Relaxed structures: P-6m2 WC(10-10) on Pnma LaYO3(001)

6 cells of WC(10-10) on 1 of LaYO3(001), with [1-210] along [100]; the film is strained by +4.6% and −0.1% in the plane and −1.2% along its normal. The learned potential PET-MAD placed the film on the substrate, for up to three pairs of terminations. DFT then relaxed up to 6 Å on each side of the interface, with the rest of the substrate held and the rest of the film rigid, and the same atoms of each slab alone.

The interface (30 C, 14 La, 42 O, 30 W and 14 Y atoms), relaxed in r2SCAN+rVV10:
130
Lattice="6.0746 0 0 0 8.4871 0 0 0 44.8" pbc="T T F"
O 2.26 0.183 6.658
O 2.263 4.059 6.662
O 0.551 6.366 7.07
La 2.94 6.367 7.185
La 3.257 2.121 7.365
Y 0.226 4.265 7.521
Y 0.224 8.466 7.521
O 5.654 2.121 7.662
O 4.309 4.893 8.559
O 4.305 7.842 8.552
O 1.014 4.527 9.478
O 1.011 8.207 9.478
O 2.721 2.122 9.604
La 5.748 6.364 10.24
Y 3.072 4.263 10.336
Y 3.071 8.466 10.336
La 0.363 2.122 10.515
O 3.391 6.366 11.12
O 4.896 0.587 11.494
O 4.896 3.657 11.494
O 1.859 0.587 12.175
O 1.859 3.657 12.175
O 0.364 6.365 12.538
La 3.339 2.122 13.208
Y 0 0 13.301
Y 0 4.244 13.301
La 2.735 6.365 13.395
O 5.711 2.122 14.065
O 4.215 4.83 14.428
O 4.215 7.901 14.428
O 1.178 4.83 15.109
O 1.178 7.901 15.109
O 2.674 2.122 15.472
La 5.772 6.365 16.142
Y 3.037 0 16.235
Y 3.037 4.244 16.235
La 0.302 2.122 16.328
O 3.401 6.365 16.999
O 4.896 0.587 17.361
O 4.896 3.657 17.361
O 1.859 0.587 18.043
O 1.859 3.657 18.043
O 0.364 6.365 18.405
La 3.339 2.122 19.076
Y 0 0 19.169
Y 0 4.244 19.169
La 2.735 6.365 19.262
O 5.711 2.122 19.933
O 4.215 4.83 20.295
O 4.215 7.901 20.295
O 1.256 4.834 20.925
O 1.256 7.896 20.925
O 2.71 2.122 21.482
La 5.79 6.365 22.029
Y 3.067 4.247 22.084
Y 3.067 8.484 22.084
La 0.212 2.122 22.244
O 3.331 6.365 22.8
O 5.146 0.174 23.014
O 5.145 4.069 23.015
O 2.071 0.38 24.122
O 2.07 3.863 24.121
O 0.428 6.365 24.39
O 5.597 2.121 24.774
La 2.762 6.365 24.949
Y 0.084 0.012 25.033
Y 0.084 4.231 25.033
La 3.318 2.122 25.119
O 4.148 4.689 26.111
O 4.149 8.039 26.111
C 3.97 4.928 27.507
C 3.97 7.801 27.507
C 0.956 2.121 27.609
C 0.925 4.944 27.555
C 0.925 7.785 27.555
C 3.964 2.121 27.696
W 2.413 0.725 28.322
W 5.491 0.733 28.32
W 2.413 3.517 28.322
W 5.491 3.509 28.319
W 2.385 6.364 28.295
W 5.524 6.365 28.295
C 2.45 2.121 29.985
C 5.501 2.121 29.979
C 2.457 4.948 29.955
C 5.481 4.951 29.953
C 2.457 7.781 29.955
C 5.481 7.778 29.953
W 0.935 0.703 30.784
W 3.971 0.705 30.785
W 0.935 3.539 30.784
W 3.971 3.536 30.785
W 0.931 6.364 30.764
W 3.972 6.364 30.771
C 0.934 2.12 32.445
C 3.971 2.12 32.445
C 0.934 4.949 32.445
C 3.971 4.949 32.445
C 0.934 7.778 32.445
C 3.971 7.778 32.445
W 2.449 0.708 33.264
W 5.487 0.708 33.264
W 2.449 3.537 33.264
W 5.487 3.537 33.264
W 2.449 6.366 33.264
W 5.487 6.366 33.264
C 2.448 2.121 34.927
C 5.485 2.121 34.927
C 2.448 4.95 34.927
C 5.485 4.95 34.927
C 2.448 7.779 34.927
C 5.485 7.779 34.927
W 0.929 0.709 35.767
W 3.966 0.709 35.767
W 0.929 3.538 35.767
W 3.966 3.538 35.767
W 0.929 6.367 35.767
W 3.966 6.367 35.767
C 0.922 2.121 37.473
C 3.96 2.121 37.473
C 0.922 4.95 37.473
C 3.96 4.95 37.473
C 0.922 7.779 37.473
C 3.96 7.779 37.473
W 2.441 0.706 38.144
W 5.478 0.706 38.144
W 2.441 3.535 38.144
W 5.478 3.535 38.144
W 2.441 6.364 38.144
W 5.478 6.364 38.144

The strained slab of P-6m2 WC(10-10) alone (30 C and 30 W atoms), relaxed in r2SCAN+rVV10:
60
Lattice="6.0746 0 0 0 8.4871 0 0 0 24" pbc="T T F"
C 0.964 2.122 6.771
C 4.001 2.122 6.771
C 0.964 4.951 6.771
C 4.001 4.951 6.771
C 0.964 7.78 6.771
C 4.001 7.78 6.771
W 2.482 0.708 7.35
W 5.519 0.708 7.35
W 2.482 3.537 7.35
W 5.519 3.537 7.349
W 2.482 6.366 7.35
W 5.519 6.366 7.35
C 2.483 2.122 9.054
C 5.52 2.122 9.054
C 2.483 4.951 9.054
C 5.52 4.951 9.054
C 2.483 7.78 9.054
C 5.52 7.78 9.054
W 0.964 0.708 9.855
W 4.002 0.708 9.855
W 0.964 3.537 9.855
W 4.002 3.537 9.855
W 0.964 6.366 9.855
W 4.002 6.366 9.855
C 0.966 2.121 11.521
C 4.003 2.121 11.521
C 0.966 4.95 11.521
C 4.003 4.95 11.521
C 0.966 7.779 11.521
C 4.003 7.779 11.521
W 2.481 0.709 12.34
W 5.518 0.709 12.34
W 2.481 3.538 12.34
W 5.518 3.538 12.34
W 2.481 6.367 12.34
W 5.518 6.367 12.34
C 2.479 2.122 14.003
C 5.517 2.122 14.003
C 2.479 4.951 14.003
C 5.517 4.951 14.003
C 2.479 7.78 14.003
C 5.517 7.78 14.003
W 0.961 0.71 14.844
W 3.998 0.71 14.844
W 0.961 3.539 14.844
W 3.998 3.539 14.844
W 0.961 6.368 14.844
W 3.998 6.368 14.844
C 0.954 2.122 16.55
C 3.991 2.122 16.55
C 0.954 4.951 16.55
C 3.991 4.951 16.55
C 0.954 7.78 16.55
C 3.991 7.78 16.55
W 2.472 0.707 17.22
W 5.509 0.707 17.22
W 2.472 3.536 17.22
W 5.509 3.536 17.22
W 2.472 6.365 17.22
W 5.509 6.365 17.22
